Relaxed structures: Pmmn Cu3Al(100) on F-43m AlSb(111)A

6 cells of Cu3Al(100) on 8 of AlSb(111)A, with [001] along [10-1]; the film is strained by −1.2% and −3.1% in the plane and +1.2% along its normal. The learned potential PET-MAD placed the film on the substrate, for up to three pairs of terminations. DFT then relaxed up to 6 Å on each side of the interface, with the rest of the substrate held and the rest of the film rigid, and the same atoms of each slab alone.

The interface (92 Al, 108 Cu and 56 Sb atoms), relaxed in r2SCAN+rVV10:
256
Lattice="8.7189 0 0 0 15.1016 0 0 0 50.4" pbc="T T F"
Al 0.002 5.039 7.418
Al 4.361 12.589 7.418
Sb 4.36 2.517 8.153
Sb 0.001 10.068 8.153
Sb 0.002 2.628 8.528
Sb 2.092 6.245 8.527
Sb 6.631 6.24 8.531
Sb 4.361 10.179 8.528
Sb 2.272 13.791 8.531
Sb 6.452 13.796 8.527
Al 0.003 0.008 9.086
Al 4.362 7.559 9.086
Al 4.361 0.185 9.409
Al 2.34 3.688 9.404
Al 6.38 3.685 9.404
Al 0.002 7.736 9.409
Al 2.021 11.236 9.404
Al 6.699 11.239 9.404
Sb 0.001 0 11.86
Sb 4.361 7.551 11.86
Sb 4.36 0.008 12.057
Sb 2.188 3.77 12.054
Sb 6.532 3.77 12.053
Sb 0 7.559 12.057
Sb 2.173 11.321 12.053
Sb 6.548 11.321 12.054
Al 2.18 1.258 12.88
Al 6.539 1.258 12.88
Al 0 5.034 12.88
Al 4.359 5.034 12.88
Al 2.18 8.809 12.88
Al 6.539 8.809 12.88
Al 0 12.585 12.88
Al 4.359 12.585 12.88
Sb 2.18 1.258 15.55
Sb 6.539 1.258 15.55
Sb 0 5.034 15.55
Sb 4.359 5.034 15.55
Sb 2.18 8.809 15.55
Sb 6.539 8.809 15.55
Sb 0 12.585 15.55
Sb 4.359 12.585 15.55
Al 0 2.517 16.44
Al 4.359 2.517 16.44
Al 2.18 6.292 16.44
Al 6.539 6.292 16.44
Al 0 10.068 16.44
Al 4.359 10.068 16.44
Al 2.18 13.843 16.44
Al 6.539 13.843 16.44
Sb 0 2.517 19.109
Sb 4.359 2.517 19.109
Sb 2.18 6.292 19.109
Sb 6.539 6.292 19.109
Sb 0 10.068 19.109
Sb 4.359 10.068 19.109
Sb 2.18 13.843 19.109
Sb 6.539 13.843 19.109
Al 0 0 19.999
Al 4.359 0 19.999
Al 2.18 3.775 19.999
Al 6.539 3.775 19.999
Al 0 7.551 19.999
Al 4.359 7.551 19.999
Al 2.18 11.326 19.999
Al 6.539 11.326 19.999
Sb 0 0 22.669
Sb 4.359 0 22.669
Sb 2.18 3.775 22.669
Sb 6.539 3.775 22.669
Sb 0 7.551 22.669
Sb 4.359 7.551 22.669
Sb 2.18 11.326 22.669
Sb 6.539 11.326 22.669
Al 2.18 1.258 23.558
Al 6.539 1.258 23.558
Al 0 5.034 23.558
Al 4.359 5.034 23.558
Al 2.18 8.809 23.558
Al 6.539 8.809 23.558
Al 0 12.585 23.558
Al 4.359 12.585 23.558
Sb 2.197 1.229 26.215
Sb 6.57 1.247 26.215
Sb 4.347 5.047 26.207
Sb 2.201 8.815 26.185
Sb 6.5 8.781 26.187
Sb 8.709 12.63 26.205
Sb 8.706 5.036 26.272
Sb 4.353 12.591 26.3
Al 8.7 10.072 26.86
Al 4.381 2.518 26.988
Al 0.035 2.492 27.095
Al 2.183 6.319 27.09
Al 6.502 6.293 27.139
Al 4.363 10.047 27.134
Al 2.152 13.845 27.188
Al 6.548 13.862 27.169
Sb 8.593 10.107 29.469
Sb 4.433 2.518 29.649
Sb 0.076 2.303 29.782
Sb 2.338 6.439 29.781
Sb 6.28 6.443 29.834
Sb 4.242 9.718 29.82
Sb 1.921 13.987 29.915
Sb 6.838 13.957 29.908
Al 8.679 7.586 30.288
Al 2.115 11.323 30.27
Al 6.312 11.339 30.265
Al 4.397 14.962 30.256
Al 2.182 3.834 30.387
Al 6.702 3.85 30.37
Cu 5.842 7.563 32.347
Cu 1.478 0.004 32.376
Cu 5.837 0.004 32.378
Al 7.995 1.275 32.353
Cu 1.464 2.523 32.432
Cu 5.829 2.558 32.426
Cu 5.835 5.049 32.43
Al 3.657 6.286 32.359
Cu 1.475 7.545 32.367
Cu 3.658 8.818 32.378
Cu 5.845 10.062 32.401
Cu 1.492 12.588 32.384
Cu 5.851 12.574 32.417
Cu 8.032 13.848 32.381
Cu 3.691 13.871 32.447
Al 3.655 1.285 32.513
Cu 3.641 3.778 32.471
Cu 8.001 3.795 32.502
Cu 1.474 5.002 32.5
Cu 8.059 8.786 32.475
Cu 1.486 10.09 32.458
Al 3.675 11.348 32.524
Al 8.026 11.299 32.508
Al 8.028 6.276 32.552
Cu 0.013 0.009 34.496
Cu 2.171 1.253 34.541
Cu 6.533 1.253 34.508
Cu 0.01 2.516 34.531
Cu 4.376 5.044 34.524
Cu 2.184 6.301 34.529
Cu 4.38 7.55 34.495
Al 2.195 8.807 34.509
Al 6.545 8.809 34.509
Cu 4.38 10.078 34.542
Cu 0.022 12.592 34.523
Al 2.188 13.85 34.535
Al 6.554 13.85 34.54
Cu 4.376 0.007 34.604
Cu 4.378 2.519 34.562
Al 2.194 3.768 34.608
Al 6.544 3.776 34.593
Cu 0.023 5.031 34.599
Cu 6.545 6.297 34.557
Cu 0.024 7.543 34.635
Cu 0.016 10.072 34.58
Cu 2.185 11.336 34.623
Cu 6.54 11.338 34.617
Cu 4.38 12.597 34.568
Cu 1.468 0.001 36.645
Al 8.013 1.262 36.636
Al 3.659 6.296 36.639
Cu 5.834 7.557 36.639
Cu 3.674 8.812 36.639
Cu 8.027 13.849 36.647
Cu 5.836 0.003 36.666
Al 3.644 1.273 36.672
Cu 1.463 2.524 36.664
Cu 5.828 2.514 36.662
Cu 3.678 3.783 36.676
Cu 8.03 3.772 36.686
Cu 1.477 5.04 36.675
Cu 5.829 5.034 36.663
Al 8.008 6.286 36.691
Cu 1.487 7.556 36.666
Cu 8.021 8.821 36.68
Cu 1.474 10.053 36.67
Cu 5.833 10.059 36.663
Al 3.67 11.324 36.679
Al 8.029 11.339 36.676
Cu 1.47 12.6 36.669
Cu 5.831 12.604 36.68
Cu 3.661 13.842 36.678
Cu 0.017 0.005 38.778
Cu 4.377 0.005 38.778
Cu 2.191 1.262 38.781
Cu 6.551 1.262 38.781
Cu 0.018 2.519 38.777
Cu 4.377 2.519 38.777
Al 2.186 3.78 38.776
Al 6.545 3.78 38.776
Cu 0.017 5.039 38.778
Cu 4.377 5.039 38.778
Cu 2.191 6.296 38.781
Cu 6.551 6.296 38.781
Cu 0.018 7.553 38.777
Cu 4.377 7.553 38.777
Al 2.186 8.814 38.776
Al 6.545 8.814 38.776
Cu 0.017 10.073 38.778
Cu 4.377 10.073 38.778
Cu 2.191 11.33 38.781
Cu 6.551 11.33 38.781
Cu 0.018 12.587 38.777
Cu 4.377 12.587 38.777
Al 2.186 13.848 38.776
Al 6.545 13.848 38.776
Al 3.653 1.263 40.877
Al 8.013 1.263 40.877
Cu 1.468 2.53 40.873
Cu 5.827 2.53 40.873
Cu 3.643 3.778 40.87
Cu 8.002 3.778 40.87
Cu 1.469 5.029 40.873
Cu 5.828 5.029 40.873
Al 3.653 6.297 40.877
Al 8.013 6.297 40.877
Cu 1.468 7.564 40.873
Cu 5.827 7.564 40.873
Cu 3.643 8.812 40.87
Cu 8.002 8.812 40.87
Cu 1.469 10.063 40.873
Cu 5.828 10.063 40.873
Al 3.653 11.331 40.877
Al 8.013 11.331 40.877
Cu 1.468 12.598 40.873
Cu 5.827 12.598 40.873
Cu 3.643 13.846 40.87
Cu 8.002 13.846 40.87
Cu 1.469 15.097 40.873
Cu 5.828 15.097 40.873
Cu 0.014 0.007 42.98
Cu 4.373 0.007 42.98
Cu 2.193 1.261 42.976
Cu 6.553 1.261 42.976
Cu 0.014 2.517 42.979
Cu 4.373 2.517 42.979
Cu 0.014 5.041 42.98
Cu 4.373 5.041 42.98
Cu 2.193 6.295 42.976
Cu 6.553 6.295 42.976
Cu 0.014 7.551 42.979
Cu 4.373 7.551 42.979
Cu 0.014 10.074 42.98
Cu 4.373 10.074 42.98
Cu 2.193 11.329 42.976
Cu 6.553 11.329 42.976
Cu 0.014 12.585 42.979
Cu 4.373 12.585 42.979
Al 2.197 3.78 43.076
Al 6.557 3.78 43.076
Al 2.197 8.813 43.076
Al 6.557 8.813 43.076
Al 2.197 13.847 43.076
Al 6.557 13.847 43.076

The strained slab of Pmmn Cu3Al(100) alone (36 Al and 108 Cu atoms), relaxed in r2SCAN+rVV10:
144
Lattice="8.7189 0 0 0 15.1016 0 0 0 24" pbc="T T F"
Al 3.635 1.264 6.62
Al 7.995 1.264 6.62
Al 3.635 6.297 6.62
Al 7.995 6.297 6.619
Al 3.635 11.331 6.62
Al 7.995 11.331 6.62
Cu 1.465 0.006 6.726
Cu 5.824 0.006 6.726
Cu 1.465 2.522 6.726
Cu 5.824 2.521 6.726
Cu 3.645 3.781 6.732
Cu 8.005 3.781 6.732
Cu 1.465 5.039 6.726
Cu 5.824 5.04 6.726
Cu 1.465 7.555 6.726
Cu 5.824 7.555 6.726
Cu 3.645 8.814 6.732
Cu 8.005 8.814 6.732
Cu 1.465 10.073 6.726
Cu 5.824 10.073 6.726
Cu 1.465 12.589 6.727
Cu 5.824 12.589 6.726
Cu 3.645 13.848 6.732
Cu 8.005 13.848 6.732
Cu 0.018 0.02 8.827
Cu 4.378 0.02 8.827
Cu 0.018 2.509 8.827
Cu 4.378 2.509 8.827
Al 2.191 3.781 8.825
Al 6.55 3.781 8.825
Cu 0.018 5.054 8.827
Cu 4.378 5.054 8.827
Cu 0.018 7.543 8.827
Cu 4.378 7.543 8.827
Al 2.191 8.815 8.825
Al 6.55 8.815 8.825
Cu 0.018 10.088 8.827
Cu 4.378 10.088 8.827
Cu 0.018 12.577 8.827
Cu 4.378 12.577 8.827
Al 2.191 13.849 8.825
Al 6.55 13.849 8.825
Cu 2.2 1.265 8.853
Cu 6.559 1.264 8.853
Cu 2.2 6.298 8.853
Cu 6.559 6.298 8.853
Cu 2.2 11.332 8.853
Cu 6.559 11.332 8.854
Cu 1.472 0.001 10.941
Cu 5.832 0.001 10.941
Cu 1.472 2.529 10.941
Cu 5.832 2.529 10.941
Cu 3.668 3.782 10.937
Cu 8.027 3.782 10.937
Cu 1.472 5.035 10.941
Cu 5.832 5.035 10.941
Cu 1.472 7.563 10.941
Cu 5.832 7.563 10.941
Cu 3.668 8.816 10.937
Cu 8.028 8.816 10.937
Cu 1.472 10.068 10.941
Cu 5.832 10.068 10.942
Cu 1.472 12.597 10.941
Cu 5.832 12.597 10.941
Cu 3.668 13.849 10.937
Cu 8.027 13.85 10.937
Al 3.658 1.265 10.959
Al 8.018 1.265 10.959
Al 3.658 6.298 10.959
Al 8.018 6.299 10.958
Al 3.659 11.332 10.958
Al 8.018 11.332 10.959
Al 2.187 3.783 13.05
Al 6.546 3.783 13.05
Al 2.187 8.817 13.05
Al 6.546 8.817 13.05
Al 2.187 13.851 13.05
Al 6.546 13.851 13.05
Cu 0.018 0.008 13.053
Cu 4.378 0.008 13.053
Cu 2.192 1.265 13.055
Cu 6.552 1.265 13.055
Cu 0.019 2.522 13.051
Cu 4.378 2.522 13.051
Cu 0.018 5.042 13.053
Cu 4.378 5.042 13.053
Cu 2.192 6.299 13.055
Cu 6.552 6.299 13.055
Cu 0.019 7.556 13.051
Cu 4.378 7.556 13.051
Cu 0.018 10.076 13.053
Cu 4.378 10.076 13.053
Cu 2.192 11.332 13.055
Cu 6.552 11.332 13.055
Cu 0.019 12.59 13.051
Cu 4.378 12.59 13.051
Cu 1.469 2.533 15.147
Cu 5.828 2.533 15.147
Cu 3.644 3.781 15.145
Cu 8.003 3.781 15.145
Cu 1.47 5.032 15.147
Cu 5.829 5.032 15.147
Cu 1.469 7.567 15.147
Cu 5.828 7.567 15.147
Cu 3.644 8.815 15.145
Cu 8.003 8.815 15.145
Cu 1.47 10.066 15.147
Cu 5.829 10.066 15.147
Cu 1.469 12.6 15.147
Cu 5.828 12.6 15.147
Cu 3.644 13.849 15.145
Cu 8.003 13.849 15.145
Cu 1.47 15.099 15.147
Cu 5.829 15.099 15.147
Al 3.654 1.266 15.152
Al 8.014 1.266 15.152
Al 3.654 6.3 15.152
Al 8.014 6.3 15.152
Al 3.654 11.334 15.152
Al 8.014 11.334 15.152
Cu 0.015 0.01 17.255
Cu 4.374 0.01 17.255
Cu 2.194 1.264 17.251
Cu 6.554 1.264 17.251
Cu 0.015 2.52 17.254
Cu 4.375 2.52 17.254
Cu 0.015 5.043 17.255
Cu 4.374 5.043 17.255
Cu 2.194 6.298 17.251
Cu 6.554 6.298 17.251
Cu 0.015 7.554 17.254
Cu 4.375 7.554 17.254
Cu 0.015 10.077 17.255
Cu 4.374 10.077 17.255
Cu 2.194 11.332 17.251
Cu 6.554 11.332 17.251
Cu 0.015 12.588 17.254
Cu 4.375 12.588 17.254
Al 2.198 3.782 17.351
Al 6.558 3.782 17.351
Al 2.198 8.816 17.351
Al 6.558 8.816 17.351
Al 2.198 13.85 17.351
Al 6.558 13.85 17.351

The interface (92 Al, 108 Cu and 56 Sb atoms), relaxed in r2SCAN+rVV10:
256
Lattice="8.7189 0 0 0 15.1016 0 0 0 50.4" pbc="T T F"
Sb 4.359 2.458 7.354
Sb 2.126 6.329 7.362
Sb 6.593 6.327 7.359
Sb 0 10.009 7.354
Sb 2.234 13.878 7.359
Sb 6.486 13.88 7.362
Al 4.357 0.007 8.523
Al 8.716 7.558 8.523
Al 2.756 4.11 8.594
Al 5.966 4.109 8.596
Al 4.362 6.901 8.595
Al 1.607 11.66 8.596
Al 7.115 11.661 8.594
Al 0.003 14.452 8.595
Sb 0.003 0.021 11.184
Sb 4.361 0.006 11.202
Sb 2.175 3.778 11.185
Sb 6.551 3.775 11.185
Sb 0.002 7.557 11.202
Sb 4.363 7.572 11.184
Sb 2.192 11.326 11.185
Sb 6.535 11.329 11.185
Al 2.193 1.262 12.072
Al 6.529 1.259 12.072
Al 4.364 5.043 12.082
Al 0.002 5.053 12.071
Al 2.17 8.81 12.072
Al 6.553 8.812 12.072
Al 0.005 12.594 12.082
Al 4.361 12.604 12.071
Sb 2.18 1.258 14.751
Sb 6.539 1.258 14.751
Sb 0 5.034 14.751
Sb 4.359 5.034 14.751
Sb 2.18 8.809 14.751
Sb 6.539 8.809 14.751
Sb 0 12.585 14.751
Sb 4.359 12.585 14.751
Al 0 2.517 15.641
Al 4.359 2.517 15.641
Al 2.18 6.292 15.641
Al 6.539 6.292 15.641
Al 0 10.068 15.641
Al 4.359 10.068 15.641
Al 2.18 13.843 15.641
Al 6.539 13.843 15.641
Sb 0 2.517 18.31
Sb 4.359 2.517 18.31
Sb 2.18 6.292 18.31
Sb 6.539 6.292 18.31
Sb 0 10.068 18.31
Sb 4.359 10.068 18.31
Sb 2.18 13.843 18.31
Sb 6.539 13.843 18.31
Al 0 0 19.2
Al 4.359 0 19.2
Al 2.18 3.775 19.2
Al 6.539 3.775 19.2
Al 0 7.551 19.2
Al 4.359 7.551 19.2
Al 2.18 11.326 19.2
Al 6.539 11.326 19.2
Sb 0 0 21.87
Sb 4.359 0 21.87
Sb 2.18 3.775 21.87
Sb 6.539 3.775 21.87
Sb 0 7.551 21.87
Sb 4.359 7.551 21.87
Sb 2.18 11.326 21.87
Sb 6.539 11.326 21.87
Al 2.18 1.258 22.76
Al 6.539 1.258 22.76
Al 0 5.034 22.76
Al 4.359 5.034 22.76
Al 2.18 8.809 22.76
Al 6.539 8.809 22.76
Al 0 12.585 22.76
Al 4.359 12.585 22.76
Sb 2.18 1.258 25.429
Sb 6.539 1.258 25.429
Sb 0 5.034 25.429
Sb 4.359 5.034 25.429
Sb 2.18 8.809 25.429
Sb 6.539 8.809 25.429
Sb 0 12.585 25.429
Sb 4.359 12.585 25.429
Al 8.706 2.512 26.25
Al 4.336 2.559 26.35
Al 2.192 6.326 26.345
Al 6.554 6.285 26.349
Al 2.179 13.842 26.31
Al 4.329 10.037 26.354
Al 8.717 10.084 26.4
Al 6.528 13.804 26.367
Al 6.574 11.264 28.03
Al 2.66 3.742 28.48
Sb 5.769 2.488 28.717
Sb 0.388 2.341 28.863
Sb 6.336 14.758 28.893
Sb 2.387 6.342 29.031
Sb 6.738 6.277 29.034
Sb 4.48 9.866 29.037
Sb 2.041 13.673 28.976
Sb 0.381 9.869 29.119
Al 2.516 11.314 30.217
Al 8.712 14.982 30.235
Al 7.579 4.056 30.31
Al 0.146 7.387 30.304
Al 4.592 7.375 30.296
Al 4.064 14.645 30.385
Sb 3.542 2.268 30.537
Sb 7.459 12.012 30.467
Cu 6.025 2.18 32.39
Cu 8.209 5.915 32.389
Cu 1.659 7.178 32.416
Cu 6.022 7.21 32.439
Cu 3.812 10.949 32.433
Cu 8.223 0.896 32.455
Cu 8.191 3.413 32.54
Al 1.642 4.669 32.514
Al 6 4.701 32.535
Cu 3.841 5.978 32.458
Cu 3.858 8.439 32.464
Cu 8.206 8.408 32.5
Al 1.67 9.665 32.466
Al 6.028 9.697 32.45
Cu 1.694 12.176 32.525
Cu 3.85 13.438 32.496
Cu 8.257 13.488 32.454
Al 6.066 14.713 32.498
Cu 3.897 0.835 32.601
Cu 1.675 2.152 32.565
Cu 8.219 10.911 32.641
Cu 5.982 12.183 32.567
Al 1.687 14.729 32.571
Cu 3.855 3.495 32.662
Cu 6.751 0.899 34.581
Al 0.206 2.149 34.624
Cu 6.744 3.419 34.638
Cu 2.398 5.932 34.596
Cu 6.773 5.943 34.577
Al 0.223 7.17 34.631
Al 4.582 7.189 34.642
Cu 2.406 8.431 34.59
Cu 6.756 8.448 34.606
Cu 0.214 9.675 34.635
Cu 4.553 9.698 34.58
Al 4.558 12.209 34.632
Cu 2.404 13.463 34.647
Cu 6.769 13.478 34.606
Cu 2.406 0.88 34.662
Al 4.571 2.154 34.672
Cu 2.389 3.428 34.688
Cu 0.184 4.676 34.653
Cu 4.566 4.688 34.677
Cu 2.386 10.935 34.67
Cu 6.745 10.949 34.686
Al 0.215 12.225 34.657
Cu 0.195 14.733 34.661
Cu 4.577 14.726 34.684
Cu 6.054 2.155 36.742
Al 1.671 4.686 36.746
Al 6.049 4.681 36.742
Cu 3.847 5.941 36.747
Cu 6.049 7.185 36.748
Cu 3.849 8.444 36.745
Cu 8.207 8.439 36.745
Al 6.026 9.69 36.746
Cu 3.862 10.96 36.736
Al 6.052 14.739 36.744
Cu 3.852 0.898 36.772
Cu 8.21 0.903 36.753
Cu 1.691 2.154 36.754
Cu 3.858 3.412 36.772
Cu 8.214 3.405 36.756
Cu 8.208 5.941 36.755
Cu 1.69 7.191 36.751
Al 1.676 9.69 36.754
Cu 8.218 10.955 36.751
Cu 1.692 12.216 36.762
Cu 6.053 12.226 36.757
Cu 3.858 13.471 36.766
Cu 8.213 13.469 36.759
Al 1.677 14.734 36.755
Cu 2.398 0.893 38.867
Cu 6.758 0.893 38.867
Al 0.207 2.154 38.865
Al 4.567 2.154 38.865
Cu 2.398 3.413 38.868
Cu 6.757 3.413 38.868
Cu 0.213 4.67 38.87
Cu 4.572 4.67 38.87
Cu 2.398 5.927 38.867
Cu 6.758 5.927 38.867
Al 0.207 7.188 38.865
Al 4.567 7.188 38.865
Cu 2.398 8.447 38.868
Cu 6.757 8.447 38.868
Cu 0.213 9.704 38.87
Cu 4.572 9.704 38.87
Cu 2.398 10.961 38.867
Cu 6.758 10.961 38.867
Al 0.207 12.222 38.865
Al 4.567 12.222 38.865
Cu 2.398 13.481 38.868
Cu 6.757 13.481 38.868
Cu 0.213 14.737 38.87
Cu 4.572 14.737 38.87
Cu 3.848 0.904 40.963
Cu 8.208 0.904 40.963
Cu 1.664 2.152 40.96
Cu 6.023 2.152 40.96
Cu 3.849 3.403 40.963
Cu 8.209 3.403 40.963
Al 1.674 4.671 40.967
Al 6.034 4.671 40.967
Cu 3.848 5.938 40.963
Cu 8.208 5.938 40.963
Cu 1.664 7.186 40.96
Cu 6.023 7.186 40.96
Cu 3.849 8.437 40.963
Cu 8.209 8.437 40.963
Al 1.674 9.705 40.967
Al 6.034 9.705 40.967
Cu 3.848 10.971 40.963
Cu 8.208 10.971 40.963
Cu 1.664 12.22 40.96
Cu 6.023 12.22 40.96
Cu 3.849 13.47 40.963
Cu 8.209 13.47 40.963
Al 1.674 14.738 40.967
Al 6.034 14.738 40.967
Cu 2.395 0.891 43.069
Cu 6.754 0.891 43.069
Cu 2.394 3.415 43.07
Cu 6.754 3.415 43.07
Cu 0.214 4.669 43.066
Cu 4.574 4.669 43.066
Cu 2.395 5.925 43.069
Cu 6.754 5.925 43.069
Cu 2.394 8.448 43.07
Cu 6.754 8.448 43.07
Cu 0.214 9.703 43.066
Cu 4.574 9.703 43.066
Cu 2.395 10.959 43.069
Cu 6.754 10.959 43.069
Cu 2.394 13.482 43.07
Cu 6.754 13.482 43.07
Cu 0.214 14.736 43.066
Cu 4.574 14.736 43.066
Al 0.218 2.154 43.166
Al 4.578 2.154 43.166
Al 0.218 7.187 43.166
Al 4.578 7.187 43.166
Al 0.218 12.221 43.166
Al 4.578 12.221 43.166
